Relaxed structures: Fm-3m Ba2MgWO6(100) on P-4m2 InGaP2(100) [zincblende (110)]

2 cells of Ba2MgWO6(100) on 3 of InGaP2(100), with [011] along [001]; the film is strained by +4.7% and +0.0% in the plane and −1.4% along its normal. The learned potential PET-MAD placed the film on the substrate, for up to three pairs of terminations. DFT then relaxed up to 6 Å on each side of the interface, with the rest of the substrate held and the rest of the film rigid, and the same atoms of each slab alone.

The interface (20 Ba, 18 Ga, 18 In, 10 Mg, 60 O, 36 P and 10 W atoms), relaxed in r2SCAN+rVV10:
172
Lattice="0 5.7092 0 -11.954 0 0 0 0 56" pbc="T T F"
P -7.974 1.449 6.602
P -3.989 1.449 6.602
P -0.005 1.449 6.602
Ga -9.965 2.497 7.296
Ga -5.981 2.497 7.296
Ga -1.996 2.497 7.296
In -11.952 0.016 8.739
In -7.968 0.016 8.739
In -3.983 0.016 8.739
P -9.962 4.179 8.913
P -5.977 4.179 8.913
P -1.992 4.179 8.913
P -11.952 1.523 10.822
P -7.968 1.523 10.822
P -3.983 1.523 10.822
Ga -9.959 2.837 10.887
Ga -5.975 2.837 10.887
Ga -1.99 2.837 10.887
In -7.969 0 12.845
In -3.985 0 12.845
In 0 0 12.845
P -9.962 4.161 12.845
P -5.977 4.161 12.845
P -1.992 4.161 12.845
P -7.969 1.548 14.838
P -3.985 1.548 14.838
P 0 1.548 14.838
Ga -9.962 2.855 14.838
Ga -5.977 2.855 14.838
Ga -1.992 2.855 14.838
In -7.969 0 16.83
In -3.985 0 16.83
In 0 0 16.83
P -9.962 4.161 16.83
P -5.977 4.161 16.83
P -1.992 4.161 16.83
P -7.969 1.548 18.822
P -3.985 1.548 18.822
P 0 1.548 18.822
Ga -9.962 2.855 18.822
Ga -5.977 2.855 18.822
Ga -1.992 2.855 18.822
In -7.969 0 20.815
In -3.985 0 20.815
In 0 0 20.815
P -9.962 4.161 20.815
P -5.977 4.161 20.815
P -1.992 4.161 20.815
P -7.969 1.548 22.807
P -3.985 1.548 22.807
P 0 1.548 22.807
Ga -9.962 2.855 22.807
Ga -5.977 2.855 22.807
Ga -1.992 2.855 22.807
In -0.001 5.646 24.702
P -5.978 4.129 24.823
P -9.91 4.179 24.754
P -2.046 4.179 24.755
In -7.919 0.05 24.885
In -4.037 0.05 24.885
P -0.002 1.631 26.615
Ga -9.887 2.843 26.705
Ga -2.071 2.843 26.706
Ga -5.979 2.942 26.915
P -7.949 1.532 26.978
P -4.009 1.532 26.978
In -0.003 5.351 27.996
P -10.076 3.966 28.739
P -1.883 3.967 28.74
P -5.98 4.183 28.888
In -8.163 5.547 28.954
In -3.797 5.547 28.954
O -8.644 0.178 31.082
O -3.321 0.179 31.083
O 0.001 2.663 31.529
Ba -8.855 2.77 31.477
Ba -3.108 2.77 31.476
Ba -11.952 5.598 31.47
O -5.981 2.648 31.683
Ba -5.981 5.661 31.665
O -10.562 4.153 33.334
O -1.396 4.153 33.332
O -10.548 1.397 33.416
O -1.412 1.398 33.413
W -0.004 2.758 33.373
Mg -8.933 5.665 33.442
Mg -3.028 5.666 33.44
W -5.98 2.782 33.53
O -7.381 4.152 33.481
O -4.579 4.152 33.48
O -7.387 1.428 33.587
O -4.574 1.428 33.587
O -0.003 2.791 35.332
Ba -8.993 2.786 35.45
Ba -2.968 2.786 35.45
O -5.979 2.813 35.451
O -8.994 5.623 35.521
Ba -5.98 5.641 35.526
O -2.967 5.623 35.521
Ba -0.003 5.628 35.45
O -10.349 1.278 37.446
O -7.575 1.288 37.444
O -4.372 1.278 37.446
O -1.598 1.288 37.444
Mg -5.981 2.78 37.444
Mg -0.004 2.78 37.444
O -10.361 4.272 37.445
O -7.588 4.282 37.443
O -4.384 4.272 37.445
O -1.611 4.282 37.443
W -8.968 5.635 37.444
W -2.991 5.635 37.444
Ba -8.968 2.78 39.445
Ba -2.991 2.78 39.445
O -8.967 5.634 39.37
Ba -5.981 5.634 39.425
O -2.99 5.634 39.37
Ba -0.004 5.634 39.425
O -5.98 2.781 39.5
O -0.003 2.781 39.5
O -10.576 1.428 41.424
O -7.372 1.418 41.426
O -4.599 1.428 41.424
O -1.395 1.418 41.426
W -5.98 2.78 41.425
W -0.003 2.78 41.425
O -10.563 4.143 41.425
O -7.36 4.132 41.427
O -4.587 4.143 41.425
O -1.383 4.132 41.427
Mg -8.969 5.635 41.425
Mg -2.992 5.635 41.425
Ba -8.969 2.78 43.406
O -5.979 2.78 43.351
Ba -2.992 2.78 43.406
O -0.002 2.78 43.351
Ba -5.979 5.635 43.425
Ba -0.002 5.635 43.425
O -8.969 5.635 43.48
O -2.992 5.635 43.48
O -10.353 1.282 45.405
O -7.581 1.282 45.405
O -4.376 1.282 45.405
O -1.604 1.282 45.405
Mg -5.985 2.779 45.353
Mg -0.008 2.779 45.353
O -10.352 4.276 45.404
O -7.583 4.274 45.402
O -4.375 4.276 45.404
O -1.606 4.274 45.402
W -8.969 5.634 45.408
W -2.992 5.634 45.408
O -8.967 5.632 47.339
O -2.99 5.632 47.339
O -5.976 2.78 47.375
O 0.001 2.78 47.375
Ba -5.976 5.635 47.45
Ba 0.001 5.635 47.45
Ba -8.964 2.781 47.489
Ba -2.987 2.781 47.489
W -5.977 2.779 49.197
W 0 2.779 49.197
O -10.604 1.452 49.374
O -7.327 1.453 49.374
O -4.627 1.452 49.374
O -1.35 1.453 49.374
O -10.605 4.104 49.379
O -7.326 4.104 49.373
O -4.628 4.104 49.379
O -1.349 4.104 49.373
Mg -8.963 5.638 49.363
Mg -2.986 5.638 49.363

The strained slab of Fm-3m Ba2MgWO6(100) alone (20 Ba, 10 Mg, 60 O and 10 W atoms), relaxed in r2SCAN+rVV10:
100
Lattice="0 5.7092 0 -11.954 0 0 0 0 32" pbc="T T F"
O -9.173 5.503 7.011
O -3.193 5.51 7.012
O -11.906 2.783 7.167
Ba -8.959 2.848 7.202
O -5.927 2.784 7.167
Ba -2.98 2.843 7.204
Ba -11.783 5.624 7.163
Ba -5.802 5.624 7.163
O -7.367 1.407 9.042
O -1.39 1.406 9.044
Mg -8.943 5.634 9.012
Mg -2.966 5.633 9.014
O -10.566 1.414 9.107
O -4.59 1.414 9.108
W -5.98 2.766 9.083
W -0.003 2.765 9.084
O -10.576 4.115 9.143
O -7.362 4.127 9.069
O -4.599 4.116 9.141
O -1.385 4.127 9.07
O -6.017 2.749 11.015
O -0.04 2.749 11.016
Ba -8.967 2.764 11.085
Ba -2.99 2.764 11.085
O -8.958 5.624 11.139
Ba -5.984 5.619 11.105
O -2.981 5.624 11.139
Ba -0.007 5.618 11.106
O -10.351 1.261 13.063
O -7.578 1.272 13.061
O -4.375 1.261 13.063
O -1.601 1.272 13.061
Mg -5.983 2.764 13.061
Mg -0.006 2.764 13.061
O -10.364 4.256 13.062
O -7.59 4.266 13.06
O -4.387 4.256 13.062
O -1.613 4.266 13.06
W -8.971 5.618 13.061
W -2.994 5.618 13.061
O -8.97 5.618 14.987
Ba -5.983 5.618 15.042
O -2.993 5.618 14.987
Ba -0.006 5.618 15.042
Ba -8.97 2.764 15.062
O -5.983 2.764 15.117
Ba -2.993 2.764 15.062
O -0.006 2.764 15.117
O -10.579 1.411 17.041
O -7.375 1.401 17.043
O -4.602 1.411 17.041
O -1.398 1.401 17.043
W -5.982 2.764 17.042
W -0.005 2.764 17.042
O -10.566 4.127 17.042
O -7.363 4.116 17.044
O -4.589 4.127 17.042
O -1.386 4.116 17.044
Mg -8.972 5.619 17.042
Mg -2.995 5.619 17.042
Ba -8.972 2.763 19.023
O -5.981 2.763 18.968
Ba -2.995 2.763 19.023
O -0.004 2.763 18.968
Ba -5.982 5.619 19.042
Ba -0.005 5.619 19.042
O -8.972 5.619 19.097
O -2.994 5.619 19.097
O -10.356 1.265 21.022
O -7.583 1.265 21.022
O -4.379 1.265 21.022
O -1.607 1.265 21.022
Mg -5.988 2.763 20.97
Mg -0.011 2.763 20.97
O -10.355 4.26 21.021
O -7.586 4.257 21.019
O -4.378 4.26 21.021
O -1.609 4.257 21.019
W -8.972 5.618 21.025
W -2.994 5.618 21.025
O -5.979 2.763 22.992
O -0.002 2.763 22.992
O -8.97 5.616 22.956
O -2.993 5.616 22.956
Ba -8.967 2.765 23.106
Ba -2.99 2.765 23.106
Ba -5.979 5.619 23.067
Ba -0.002 5.619 23.067
W -5.979 2.763 24.814
W -0.002 2.763 24.814
O -10.607 1.435 24.991
O -7.33 1.436 24.991
O -4.63 1.435 24.991
O -1.353 1.436 24.991
O -10.608 4.087 24.996
O -7.328 4.088 24.99
O -4.631 4.087 24.996
O -1.351 4.088 24.99
Mg -8.966 5.622 24.98
Mg -2.989 5.622 24.98

The interface (20 Ba, 18 Ga, 18 In, 10 Mg, 60 O, 36 P and 10 W atoms), relaxed in r2SCAN+rVV10:
172
Lattice="0 5.7092 0 -11.954 0 0 0 0 57.6" pbc="T T F"
P -9.967 3.951 7.29
P -5.983 3.951 7.29
P -1.998 3.951 7.29
In -7.976 5.305 7.857
In -3.991 5.305 7.857
In -0.006 5.305 7.857
P -7.969 1.534 9.43
P -3.984 1.534 9.43
P 0.001 1.534 9.43
Ga -9.96 2.845 9.4
Ga -5.975 2.845 9.4
Ga -1.99 2.845 9.4
P -9.962 4.134 11.43
P -5.978 4.134 11.43
P -1.993 4.134 11.43
In -7.968 5.697 11.462
In -3.984 5.697 11.462
In 0.001 5.697 11.462
P -7.969 1.548 13.431
P -3.985 1.548 13.431
P 0 1.548 13.431
Ga -9.962 2.855 13.431
Ga -5.977 2.855 13.431
Ga -1.992 2.855 13.431
In -7.969 0 15.423
In -3.985 0 15.423
In 0 0 15.423
P -9.962 4.161 15.423
P -5.977 4.161 15.423
P -1.992 4.161 15.423
P -7.969 1.548 17.415
P -3.985 1.548 17.415
P 0 1.548 17.415
Ga -9.962 2.855 17.415
Ga -5.977 2.855 17.415
Ga -1.992 2.855 17.415
In -7.969 0 19.408
In -3.985 0 19.408
In 0 0 19.408
P -9.962 4.161 19.408
P -5.977 4.161 19.408
P -1.992 4.161 19.408
P -7.969 1.548 21.4
P -3.985 1.548 21.4
P 0 1.548 21.4
Ga -9.962 2.855 21.4
Ga -5.977 2.855 21.4
Ga -1.992 2.855 21.4
In -7.969 0 23.392
In -3.985 0 23.392
In 0 0 23.392
P -9.962 4.161 23.392
P -5.977 4.161 23.392
P -1.992 4.161 23.392
Ga -5.988 2.828 25.339
Ga -1.977 2.815 25.316
P -11.936 1.525 25.42
P -7.985 1.533 25.411
P -3.984 1.531 25.398
Ga -9.964 2.882 25.425
P -5.996 4.188 27.293
P -1.956 4.188 27.25
In -3.975 5.679 27.413
In -11.894 0.024 27.494
In -8.021 0.016 27.463
P -9.963 4.125 27.484
Ga -1.985 2.459 28.768
Ga -5.981 2.483 28.871
P -7.92 1.43 29.545
P -3.966 1.458 29.505
Ga -9.99 2.782 29.525
P -0.083 1.46 29.591
O -10.025 3.45 31.221
Ba -10.636 5.67 32.264
Ba -2.217 2.833 32.369
Ba -7.638 2.911 32.427
O -4.833 3.023 32.417
Ba -4.867 0.003 32.46
O -1.985 5.645 32.465
O -7.729 5.672 32.547
O -0.406 1.393 34.22
O -0.371 4.341 34.241
O -9.25 1.406 34.292
W -1.782 5.704 34.315
W -7.833 0.026 34.406
O -3.193 1.357 34.404
Mg -4.851 2.891 34.407
O -9.251 4.357 34.357
O -6.45 1.381 34.462
Mg -10.795 2.87 34.487
O -6.453 4.386 34.522
O -3.172 4.351 34.477
O -7.925 0.045 36.34
O -1.713 0.019 36.276
Ba -10.808 0.014 36.371
Ba -4.787 0.02 36.373
Ba -7.813 2.877 36.421
Ba -1.837 2.859 36.38
O -10.816 2.862 36.456
O -4.817 2.863 36.464
Mg -7.812 0.014 38.379
Mg -1.835 0.014 38.379
O -9.42 1.516 38.377
O -6.216 1.507 38.379
O -3.443 1.516 38.377
O -0.239 1.507 38.379
W -10.8 2.869 38.379
W -4.823 2.869 38.379
O -9.407 4.232 38.378
O -6.204 4.221 38.38
O -3.43 4.232 38.378
O -0.227 4.221 38.38
O -10.799 2.869 40.304
O -4.822 2.869 40.304
Ba -10.799 0.015 40.379
O -7.812 0.015 40.434
Ba -4.822 0.015 40.379
O -1.835 0.015 40.434
Ba -7.813 2.868 40.359
Ba -1.836 2.868 40.359
W -7.811 0.014 42.359
W -1.835 0.014 42.359
O -9.192 1.366 42.361
O -6.418 1.377 42.359
O -3.215 1.366 42.361
O -0.441 1.377 42.359
Mg -10.801 2.869 42.359
Mg -4.824 2.869 42.359
O -9.204 4.361 42.36
O -6.431 4.371 42.358
O -3.227 4.361 42.36
O -0.454 4.371 42.358
Ba -10.801 0.014 44.34
O -7.81 0.014 44.285
Ba -4.824 0.014 44.34
O -1.833 0.014 44.285
O -10.801 2.869 44.415
Ba -7.811 2.869 44.36
O -4.824 2.869 44.415
Ba -1.834 2.869 44.36
Mg -7.817 0.013 46.288
Mg -1.84 0.013 46.288
O -9.415 1.508 46.336
O -6.207 1.51 46.338
O -3.438 1.508 46.336
O -0.23 1.51 46.338
W -10.801 2.869 46.342
W -4.824 2.869 46.342
O -9.413 4.225 46.339
O -6.208 4.225 46.339
O -3.436 4.225 46.339
O -0.231 4.225 46.339
O -7.808 0.014 48.309
O -1.831 0.014 48.309
O -10.799 2.866 48.274
O -4.822 2.866 48.274
Ba -10.796 0.015 48.424
Ba -4.819 0.015 48.424
Ba -7.808 2.869 48.384
Ba -1.831 2.869 48.384
W -7.809 0.013 50.131
W -1.832 0.013 50.131
O -9.157 1.339 50.308
O -6.46 1.338 50.314
O -3.18 1.339 50.308
O -0.483 1.338 50.314
Mg -10.795 2.872 50.297
Mg -4.818 2.872 50.297
O -9.159 4.396 50.308
O -6.459 4.395 50.308
O -3.182 4.396 50.308
O -0.482 4.395 50.308

The interface (20 Ba, 18 Ga, 18 In, 10 Mg, 60 O, 36 P and 10 W atoms), relaxed in r2SCAN+rVV10:
172
Lattice="0 5.7092 0 -11.954 0 0 0 0 57.6" pbc="T T F"
P -7.974 1.449 6.738
P -3.989 1.449 6.738
P -0.005 1.449 6.738
Ga -9.965 2.497 7.432
Ga -5.981 2.497 7.432
Ga -1.996 2.497 7.432
In -11.952 0.016 8.875
In -7.968 0.016 8.875
In -3.983 0.016 8.875
P -9.962 4.179 9.049
P -5.977 4.179 9.049
P -1.992 4.179 9.049
P -11.952 1.523 10.958
P -7.968 1.523 10.958
P -3.983 1.523 10.958
Ga -9.959 2.837 11.023
Ga -5.975 2.837 11.023
Ga -1.99 2.837 11.023
In -7.969 0 12.981
In -3.985 0 12.981
In 0 0 12.981
P -9.962 4.161 12.981
P -5.977 4.161 12.981
P -1.992 4.161 12.981
P -7.969 1.548 14.974
P -3.985 1.548 14.974
P 0 1.548 14.974
Ga -9.962 2.855 14.974
Ga -5.977 2.855 14.974
Ga -1.992 2.855 14.974
In -7.969 0 16.966
In -3.985 0 16.966
In 0 0 16.966
P -9.962 4.161 16.966
P -5.977 4.161 16.966
P -1.992 4.161 16.966
P -7.969 1.548 18.958
P -3.985 1.548 18.958
P 0 1.548 18.958
Ga -9.962 2.855 18.958
Ga -5.977 2.855 18.958
Ga -1.992 2.855 18.958
In -7.969 0 20.951
In -3.985 0 20.951
In 0 0 20.951
P -9.962 4.161 20.951
P -5.977 4.161 20.951
P -1.992 4.161 20.951
P -7.969 1.548 22.943
P -3.985 1.548 22.943
P 0 1.548 22.943
Ga -9.962 2.855 22.943
Ga -5.977 2.855 22.943
Ga -1.992 2.855 22.943
P -10.028 4.193 24.861
P -5.924 4.195 24.855
In -7.977 5.653 24.875
In -3.932 0.05 25.009
In -0.065 0.053 25.011
P -1.997 4.127 25.002
P -7.982 1.656 26.753
Ga -10.021 2.877 26.805
Ga -5.939 2.872 26.792
P -3.971 1.546 27.098
P -0.038 1.55 27.101
Ga -2.007 2.933 27.111
In -7.988 5.552 28.376
P -6.098 4.078 28.737
P -9.87 4.074 28.762
In -11.913 5.507 28.994
In -4.065 5.511 29.001
P -2.014 4.025 29.232
O -11.261 0.177 31.057
O -4.764 0.177 31.055
Ba -11.198 2.852 31.221
Ba -4.844 2.853 31.225
O -9.665 1.448 32.946
O -6.372 1.446 32.941
O -9.678 4.383 32.908
O -6.36 4.384 32.904
W -11.04 0.05 32.971
W -4.996 0.05 32.969
O -3.639 4.363 33.039
O -0.444 4.364 33.037
O -3.62 1.459 33.115
O -0.463 1.459 33.112
Mg -8.023 2.909 33.085
Mg -2.042 2.908 33.183
O -10.98 0.049 34.893
O -5.059 0.048 34.892
Ba -8.018 0.063 34.879
Ba -2.041 0.063 34.928
Ba -11.009 2.911 35.04
Ba -5.03 2.911 35.04
O -8.019 2.926 35.056
O -2.042 2.937 35.104
Mg -11.009 0.065 36.994
Mg -5.032 0.065 36.994
O -9.412 1.557 36.994
O -6.639 1.567 36.993
O -3.435 1.557 36.994
O -0.662 1.567 36.993
W -8.02 2.919 36.994
W -2.043 2.919 36.994
O -9.4 4.271 36.995
O -6.626 4.282 36.994
O -3.423 4.271 36.995
O -0.649 4.282 36.994
O -8.018 2.919 38.92
O -2.041 2.919 38.92
O -11.009 0.065 39.049
Ba -8.019 0.065 38.994
O -5.032 0.065 39.049
Ba -2.042 0.065 38.994
Ba -11.009 2.919 38.974
Ba -5.032 2.919 38.974
W -11.008 0.065 40.975
W -5.031 0.065 40.975
O -9.615 1.427 40.974
O -6.412 1.417 40.976
O -3.638 1.427 40.974
O -0.435 1.417 40.976
Mg -8.02 2.919 40.975
Mg -2.043 2.919 40.975
O -9.628 4.421 40.973
O -6.424 4.412 40.975
O -3.651 4.421 40.973
O -0.447 4.412 40.975
O -11.007 0.064 42.9
O -5.03 0.064 42.9
Ba -8.021 0.064 42.955
Ba -2.044 0.064 42.955
Ba -11.007 2.92 42.975
O -8.02 2.92 43.03
Ba -5.03 2.92 42.975
O -2.043 2.92 43.03
Mg -11.009 0.065 44.956
Mg -5.032 0.065 44.956
O -9.412 1.557 44.956
O -6.639 1.567 44.954
O -3.435 1.557 44.956
O -0.662 1.567 44.954
W -8.02 2.919 44.955
W -2.043 2.919 44.955
O -9.4 4.271 44.957
O -6.626 4.282 44.955
O -3.423 4.271 44.957
O -0.649 4.282 44.955
Ba -11.01 2.921 46.927
O -8.018 2.916 46.862
Ba -5.033 2.921 46.927
O -2.041 2.916 46.862
Ba -8.022 0.066 47.046
Ba -2.045 0.066 47.046
O -11.005 0.065 47.068
O -5.028 0.065 47.068
Mg -8.023 2.919 48.799
Mg -2.046 2.919 48.799
W -11.009 0.066 49.039
W -5.032 0.066 49.039
O -9.632 1.486 48.987
O -6.406 1.483 48.986
O -3.655 1.486 48.987
O -0.429 1.483 48.986
O -9.63 4.352 48.983
O -6.406 4.353 48.985
O -3.653 4.352 48.983
O -0.428 4.353 48.985
Ba -11.006 2.921 50.725
Ba -5.029 2.921 50.725
O -11.005 0.062 50.865
O -5.027 0.062 50.865

The strained slab of Fm-3m Ba2MgWO6(100) alone (20 Ba, 10 Mg, 60 O and 10 W atoms), relaxed in r2SCAN+rVV10:
100
Lattice="0 5.7092 0 -11.954 0 0 0 0 33.6" pbc="T T F"
O -11.024 0.061 6.906
O -5.047 0.063 6.906
Ba -11.024 2.923 7.057
Ba -5.046 2.922 7.057
W -11.024 0.066 8.736
W -5.048 0.066 8.736
O -9.649 1.486 8.782
O -6.422 1.486 8.783
O -3.672 1.487 8.783
O -0.444 1.485 8.783
O -9.648 4.351 8.784
O -6.422 4.352 8.783
O -3.671 4.351 8.784
O -0.445 4.351 8.784
Mg -8.037 2.922 8.983
Mg -2.06 2.922 8.983
O -11.023 0.064 10.706
Ba -8.036 0.065 10.729
O -5.046 0.064 10.706
Ba -2.059 0.066 10.728
Ba -11.024 2.921 10.864
O -8.036 2.919 10.908
Ba -5.047 2.921 10.864
O -2.059 2.919 10.908
Mg -11.025 0.065 12.819
Mg -5.048 0.065 12.819
O -9.428 1.557 12.819
O -6.655 1.567 12.818
O -3.451 1.557 12.819
O -0.678 1.567 12.818
W -8.035 2.919 12.819
W -2.058 2.919 12.819
O -9.416 4.271 12.82
O -6.642 4.282 12.819
O -3.439 4.271 12.82
O -0.665 4.282 12.819
O -8.034 2.919 14.745
O -2.057 2.919 14.745
Ba -8.035 0.065 14.819
Ba -2.058 0.065 14.819
Ba -11.025 2.918 14.799
Ba -5.048 2.918 14.799
O -11.024 0.065 14.874
O -5.048 0.065 14.874
W -11.024 0.064 16.8
W -5.047 0.064 16.8
O -9.631 1.427 16.799
O -6.428 1.417 16.801
O -3.654 1.427 16.799
O -0.451 1.417 16.801
Mg -8.036 2.919 16.8
Mg -2.059 2.919 16.8
O -9.643 4.421 16.798
O -6.44 4.411 16.8
O -3.667 4.421 16.798
O -0.463 4.411 16.8
O -11.023 0.064 18.725
O -5.046 0.064 18.725
Ba -8.036 0.064 18.78
Ba -2.059 0.064 18.78
Ba -11.023 2.919 18.8
Ba -5.046 2.919 18.8
O -8.036 2.92 18.855
O -2.059 2.92 18.855
Mg -11.025 0.065 20.78
Mg -5.048 0.065 20.78
O -9.428 1.557 20.781
O -6.655 1.567 20.779
O -3.451 1.557 20.781
O -0.678 1.567 20.779
W -8.035 2.919 20.78
W -2.058 2.919 20.78
O -9.416 4.271 20.782
O -6.642 4.282 20.78
O -3.439 4.271 20.782
O -0.665 4.282 20.78
O -8.034 2.916 22.687
O -2.057 2.916 22.687
Ba -11.025 2.921 22.752
Ba -5.048 2.921 22.752
O -11.021 0.065 22.892
Ba -8.038 0.066 22.871
O -5.044 0.065 22.892
Ba -2.061 0.066 22.871
Mg -8.038 2.919 24.624
Mg -2.061 2.919 24.624
O -9.648 1.486 24.812
O -6.422 1.483 24.811
O -3.671 1.486 24.812
O -0.445 1.483 24.811
O -9.646 4.352 24.808
O -6.421 4.353 24.81
O -3.669 4.352 24.808
O -0.444 4.353 24.81
W -11.025 0.065 24.864
W -5.048 0.065 24.864
Ba -11.022 2.92 26.55
Ba -5.045 2.92 26.55
O -11.02 0.062 26.69
O -5.043 0.062 26.69
